Relaxed structures from a DFT study of Al(CH3)I2 adsorbed on Al-terminated Al3Ti(110)

They can include metastable forms and reference structures, such as a clean host or a free molecule. Learned potentials proposed many of the starting structures, and made any amorphous part.

A slab (Al67CH3I2Ti18), relaxed in rev-vdW-DF2 with the first 48 atoms held:
91
Lattice="10.842 0 0 -2.7105 12.9145 0 0 0 25" pbc="T T F"
Al 1.355 2.152 6
Al 4.066 2.152 6
Al 6.776 2.152 6
Al 9.487 2.152 6
Al -1.355 6.457 6
Al 1.355 6.457 6
Al 4.066 6.457 6
Al 6.776 6.457 6
Al -1.355 10.762 6
Al 1.355 10.762 6
Al 4.066 10.762 6
Al 6.776 10.762 6
Al 0 0 7.355
Ti 2.711 0 7.355
Al 5.421 0 7.355
Ti 8.132 0 7.355
Ti 0 4.305 7.355
Al 2.71 4.305 7.355
Ti 5.421 4.305 7.355
Al 8.132 4.305 7.355
Al 0 8.61 7.355
Ti 2.711 8.61 7.355
Al 5.421 8.61 7.355
Ti 8.131 8.61 7.355
Al 1.355 2.152 8.71
Al 4.066 2.152 8.71
Al 6.776 2.152 8.71
Al 9.487 2.152 8.71
Al -1.355 6.457 8.71
Al 1.355 6.457 8.71
Al 4.066 6.457 8.71
Al 6.776 6.457 8.71
Al -1.355 10.762 8.71
Al 1.355 10.762 8.71
Al 4.066 10.762 8.71
Al 6.776 10.762 8.71
Ti 0 0 10.066
Al 2.711 0 10.066
Ti 5.421 0 10.066
Al 8.132 0 10.066
Al 0 4.305 10.066
Ti 2.71 4.305 10.066
Al 5.421 4.305 10.066
Ti 8.132 4.305 10.066
Ti 0 8.61 10.066
Al 2.711 8.61 10.066
Ti 5.421 8.61 10.066
Al 8.131 8.61 10.066
Al 1.359 2.151 11.409
Al 4.071 2.151 11.41
Al 6.782 2.158 11.408
Al 9.491 2.151 11.408
Al 1.354 6.46 11.381
Al 4.066 6.458 11.409
Al 6.775 6.459 11.379
Al 9.48 6.461 11.426
Al -1.362 10.757 11.427
Al 1.353 10.758 11.379
Al 4.065 10.763 11.407
Al 6.775 10.761 11.377
Ti 8.132 0.008 12.778
Ti 0.013 4.307 12.769
Ti 5.421 4.304 12.775
Ti 2.703 8.611 12.773
Ti 8.106 8.608 12.826
Ti 0.013 12.908 12.769
Al 5.391 8.611 12.93
Al 5.428 0.018 12.963
Al 2.716 4.287 12.966
Al 8.143 4.331 12.965
Al -0.01 8.613 12.971
Al -2.7 12.9 12.977
Al 6.726 6.438 13.996
Al 1.377 6.45 14.021
Al 1.379 10.769 14.019
Al 6.729 10.785 13.991
Al 1.358 2.144 14.067
Al 4.066 2.149 14.067
Al 6.784 2.158 14.063
Al 9.497 2.169 14.065
Al 4.053 6.455 14.062
Al 4.056 10.763 14.06
Al -1.339 6.446 14.174
Al -1.342 10.776 14.175
Al 7.934 8.619 15.584
H 5.721 7.987 16.791
I 9.403 6.447 16.878
I -1.234 10.639 16.877
C 6.511 8.736 16.963
H 6.037 9.731 16.964
H 6.938 8.564 17.963

A slab (Al67CH3I2Ti18), relaxed in rev-vdW-DF2 with the first 48 atoms held:
91
Lattice="10.842 0 0 -2.7105 12.9145 0 0 0 25" pbc="T T F"
Al 1.355 2.152 6
Al 4.066 2.152 6
Al 6.776 2.152 6
Al 9.487 2.152 6
Al -1.355 6.457 6
Al 1.355 6.457 6
Al 4.066 6.457 6
Al 6.776 6.457 6
Al -1.355 10.762 6
Al 1.355 10.762 6
Al 4.066 10.762 6
Al 6.776 10.762 6
Al 0 0 7.355
Ti 2.711 0 7.355
Al 5.421 0 7.355
Ti 8.132 0 7.355
Ti 0 4.305 7.355
Al 2.71 4.305 7.355
Ti 5.421 4.305 7.355
Al 8.132 4.305 7.355
Al 0 8.61 7.355
Ti 2.711 8.61 7.355
Al 5.421 8.61 7.355
Ti 8.131 8.61 7.355
Al 1.355 2.152 8.71
Al 4.066 2.152 8.71
Al 6.776 2.152 8.71
Al 9.487 2.152 8.71
Al -1.355 6.457 8.71
Al 1.355 6.457 8.71
Al 4.066 6.457 8.71
Al 6.776 6.457 8.71
Al -1.355 10.762 8.71
Al 1.355 10.762 8.71
Al 4.066 10.762 8.71
Al 6.776 10.762 8.71
Ti 0 0 10.066
Al 2.711 0 10.066
Ti 5.421 0 10.066
Al 8.132 0 10.066
Al 0 4.305 10.066
Ti 2.71 4.305 10.066
Al 5.421 4.305 10.066
Ti 8.132 4.305 10.066
Ti 0 8.61 10.066
Al 2.711 8.61 10.066
Ti 5.421 8.61 10.066
Al 8.131 8.61 10.066
Al 1.353 2.149 11.379
Al 9.48 2.147 11.427
Al 4.065 2.154 11.407
Al 6.775 2.151 11.377
Al -1.351 6.455 11.409
Al 1.36 6.456 11.41
Al 4.071 6.463 11.407
Al 6.781 6.456 11.408
Al -1.356 10.764 11.382
Al 1.356 10.763 11.409
Al 4.064 10.763 11.379
Al 6.769 10.765 11.426
Ti 2.703 0.002 12.773
Ti 0.013 4.298 12.77
Ti 5.422 4.313 12.778
Ti 2.711 8.609 12.775
Ti 8.144 8.612 12.769
Ti 5.395 12.912 12.826
Al 5.391 0.002 12.93
Al 10.832 0.004 12.971
Al 2.718 4.323 12.963
Al 8.142 4.29 12.978
Al 0.006 8.592 12.966
Al 5.432 8.636 12.964
Al 1.379 2.159 14.019
Al 6.729 2.176 13.99
Al 4.016 10.742 13.995
Al -1.333 10.755 14.022
Al 4.056 2.153 14.06
Al -1.352 6.449 14.067
Al 1.355 6.454 14.067
Al 4.074 6.463 14.063
Al 6.787 6.475 14.065
Al 1.343 10.76 14.062
Al 9.499 2.165 14.175
Al 6.792 10.751 14.174
Al 7.93 0.009 15.584
H 2.982 12.334 16.768
I 9.617 2.015 16.877
I 6.673 10.742 16.878
C 6.504 0.141 16.958
H 6.06 1.15 16.977
H 4.21 12.853 17.956

A slab (Al67CH3I2Ti18), relaxed in rev-vdW-DF2 with the first 48 atoms held:
91
Lattice="10.842 0 0 -2.7105 12.9145 0 0 0 25" pbc="T T F"
Al 1.355 2.152 6
Al 4.066 2.152 6
Al 6.776 2.152 6
Al 9.487 2.152 6
Al -1.355 6.457 6
Al 1.355 6.457 6
Al 4.066 6.457 6
Al 6.776 6.457 6
Al -1.355 10.762 6
Al 1.355 10.762 6
Al 4.066 10.762 6
Al 6.776 10.762 6
Al 0 0 7.355
Ti 2.711 0 7.355
Al 5.421 0 7.355
Ti 8.132 0 7.355
Ti 0 4.305 7.355
Al 2.71 4.305 7.355
Ti 5.421 4.305 7.355
Al 8.132 4.305 7.355
Al 0 8.61 7.355
Ti 2.711 8.61 7.355
Al 5.421 8.61 7.355
Ti 8.131 8.61 7.355
Al 1.355 2.152 8.71
Al 4.066 2.152 8.71
Al 6.776 2.152 8.71
Al 9.487 2.152 8.71
Al -1.355 6.457 8.71
Al 1.355 6.457 8.71
Al 4.066 6.457 8.71
Al 6.776 6.457 8.71
Al -1.355 10.762 8.71
Al 1.355 10.762 8.71
Al 4.066 10.762 8.71
Al 6.776 10.762 8.71
Ti 0 0 10.066
Al 2.711 0 10.066
Ti 5.421 0 10.066
Al 8.132 0 10.066
Al 0 4.305 10.066
Ti 2.71 4.305 10.066
Al 5.421 4.305 10.066
Ti 8.132 4.305 10.066
Ti 0 8.61 10.066
Al 2.711 8.61 10.066
Ti 5.421 8.61 10.066
Al 8.131 8.61 10.066
Al 1.359 2.15 11.409
Al 4.071 2.15 11.41
Al 6.782 2.158 11.407
Al 9.491 2.151 11.408
Al 1.354 6.46 11.38
Al 4.066 6.457 11.409
Al 6.775 6.459 11.379
Al 9.48 6.461 11.426
Al -1.362 10.757 11.428
Al 1.353 10.758 11.38
Al 4.065 10.763 11.407
Al 6.775 10.761 11.377
Ti 8.132 0.007 12.778
Ti 0.012 4.306 12.77
Ti 5.421 4.303 12.776
Ti 2.703 8.611 12.773
Ti 8.106 8.608 12.827
Ti 0.013 12.907 12.769
Al 5.391 8.609 12.93
Al 5.428 0.017 12.962
Al 2.716 4.285 12.967
Al 8.143 4.328 12.966
Al -0.01 8.611 12.972
Al -2.7 12.897 12.976
Al 1.377 6.449 14.02
Al 6.726 6.436 13.994
Al 1.378 10.769 14.02
Al 6.729 10.783 13.991
Al 1.358 2.143 14.067
Al 4.066 2.148 14.067
Al 6.784 2.156 14.063
Al 9.497 2.167 14.065
Al 4.053 6.455 14.061
Al 4.055 10.762 14.059
Al -1.34 6.445 14.174
Al -1.342 10.775 14.176
Al 7.933 8.611 15.586
H 5.79 7.839 16.835
I 9.453 6.472 16.878
H 5.946 9.61 16.927
I -1.288 10.669 16.88
C 6.51 8.663 16.968
H 6.953 8.575 17.971

A slab (Al67CH3I2Ti18), relaxed in rev-vdW-DF2 with the first 48 atoms held:
91
Lattice="10.842 0 0 -2.7105 12.9145 0 0 0 25" pbc="T T F"
Al 1.355 2.152 6
Al 4.066 2.152 6
Al 6.776 2.152 6
Al 9.487 2.152 6
Al -1.355 6.457 6
Al 1.355 6.457 6
Al 4.066 6.457 6
Al 6.776 6.457 6
Al -1.355 10.762 6
Al 1.355 10.762 6
Al 4.066 10.762 6
Al 6.776 10.762 6
Al 0 0 7.355
Ti 2.711 0 7.355
Al 5.421 0 7.355
Ti 8.132 0 7.355
Ti 0 4.305 7.355
Al 2.71 4.305 7.355
Ti 5.421 4.305 7.355
Al 8.132 4.305 7.355
Al 0 8.61 7.355
Ti 2.711 8.61 7.355
Al 5.421 8.61 7.355
Ti 8.131 8.61 7.355
Al 1.355 2.152 8.71
Al 4.066 2.152 8.71
Al 6.776 2.152 8.71
Al 9.487 2.152 8.71
Al -1.355 6.457 8.71
Al 1.355 6.457 8.71
Al 4.066 6.457 8.71
Al 6.776 6.457 8.71
Al -1.355 10.762 8.71
Al 1.355 10.762 8.71
Al 4.066 10.762 8.71
Al 6.776 10.762 8.71
Ti 0 0 10.066
Al 2.711 0 10.066
Ti 5.421 0 10.066
Al 8.132 0 10.066
Al 0 4.305 10.066
Ti 2.71 4.305 10.066
Al 5.421 4.305 10.066
Ti 8.132 4.305 10.066
Ti 0 8.61 10.066
Al 2.711 8.61 10.066
Ti 5.421 8.61 10.066
Al 8.131 8.61 10.066
Al 1.357 2.153 11.377
Al 4.066 2.152 11.407
Al 6.778 2.155 11.383
Al 9.494 2.155 11.428
Al -1.349 6.451 11.425
Al 1.356 6.456 11.379
Al 4.066 6.457 11.409
Al 6.778 6.454 11.377
Al -1.359 10.764 11.409
Al 1.35 10.758 11.407
Al 4.06 10.764 11.41
Al 6.772 10.764 11.409
Ti 8.118 0.007 12.768
Ti 0.026 4.304 12.827
Ti 5.428 4.305 12.773
Ti 2.711 8.612 12.776
Ti 8.12 8.609 12.77
Ti 0 12.909 12.777
Al 2.741 4.309 12.93
Al 10.831 0.022 12.969
Al 8.142 4.306 12.971
Al -0.011 8.59 12.973
Al 5.416 8.632 12.969
Al 2.703 12.9 12.961
Al 1.403 2.133 13.994
Al 6.755 2.147 14.023
Al 1.405 6.481 13.993
Al 6.753 6.466 14.018
Al 4.077 2.152 14.059
Al 4.077 6.46 14.063
Al -1.366 10.752 14.066
Al 1.348 10.761 14.062
Al 4.066 10.769 14.067
Al 6.774 10.776 14.067
Al 9.471 2.138 14.178
Al 9.474 6.467 14.172
Al 0.202 4.316 15.585
H 2.434 3.723 16.775
I 9.593 2.136 16.881
I 9.351 6.325 16.873
C 1.625 4.449 16.962
H 2.074 5.456 16.976
H 1.207 4.252 17.96

A slab (Al67CH3I2Ti18), relaxed in rev-vdW-DF2 with the first 48 atoms held:
91
Lattice="10.842 0 0 -2.7105 12.9145 0 0 0 25" pbc="T T F"
Al 1.355 2.152 6
Al 4.066 2.152 6
Al 6.776 2.152 6
Al 9.487 2.152 6
Al -1.355 6.457 6
Al 1.355 6.457 6
Al 4.066 6.457 6
Al 6.776 6.457 6
Al -1.355 10.762 6
Al 1.355 10.762 6
Al 4.066 10.762 6
Al 6.776 10.762 6
Al 0 0 7.355
Ti 2.711 0 7.355
Al 5.421 0 7.355
Ti 8.132 0 7.355
Ti 0 4.305 7.355
Al 2.71 4.305 7.355
Ti 5.421 4.305 7.355
Al 8.132 4.305 7.355
Al 0 8.61 7.355
Ti 2.711 8.61 7.355
Al 5.421 8.61 7.355
Ti 8.131 8.61 7.355
Al 1.355 2.152 8.71
Al 4.066 2.152 8.71
Al 6.776 2.152 8.71
Al 9.487 2.152 8.71
Al -1.355 6.457 8.71
Al 1.355 6.457 8.71
Al 4.066 6.457 8.71
Al 6.776 6.457 8.71
Al -1.355 10.762 8.71
Al 1.355 10.762 8.71
Al 4.066 10.762 8.71
Al 6.776 10.762 8.71
Ti 0 0 10.066
Al 2.711 0 10.066
Ti 5.421 0 10.066
Al 8.132 0 10.066
Al 0 4.305 10.066
Ti 2.71 4.305 10.066
Al 5.421 4.305 10.066
Ti 8.132 4.305 10.066
Ti 0 8.61 10.066
Al 2.711 8.61 10.066
Ti 5.421 8.61 10.066
Al 8.131 8.61 10.066
Al 4.068 2.15 11.386
Al 1.352 2.154 11.409
Al 6.773 2.163 11.395
Al 9.48 2.162 11.394
Al -1.355 6.456 11.378
Al 1.355 6.459 11.407
Al 4.064 6.453 11.39
Al 6.771 6.456 11.414
Al -1.353 10.761 11.411
Al 1.355 10.765 11.407
Al 4.068 10.763 11.406
Al 6.777 10.764 11.408
Ti 0.001 4.313 12.772
Ti 5.397 4.316 12.806
Ti 2.71 8.616 12.776
Ti 8.144 8.601 12.769
Ti -0.008 12.908 12.774
Ti 5.418 12.907 12.759
Al 2.685 4.299 12.932
Al 8.132 4.31 12.921
Al 0.008 8.627 12.96
Al 5.433 8.597 12.972
Al 2.714 12.912 12.975
Al 8.118 12.905 12.988
Al 4 2.104 14
Al -1.323 6.461 14.018
Al 4.013 6.508 14.01
Al 1.343 2.156 14.058
Al 6.726 2.185 14.085
Al 9.518 2.176 14.098
Al 1.345 6.454 14.061
Al 6.814 6.496 14.148
Al 6.775 10.749 14.068
Al -1.361 10.755 14.067
Al 1.355 10.762 14.065
Al 4.071 10.763 14.062
Al 5.153 4.379 15.465
I 8.068 2 16.513
H 3.285 3.196 16.852
I 6.873 6.21 16.866
C 4.167 3.814 17.084
H 3.829 4.699 17.646
H 4.83 3.232 17.744
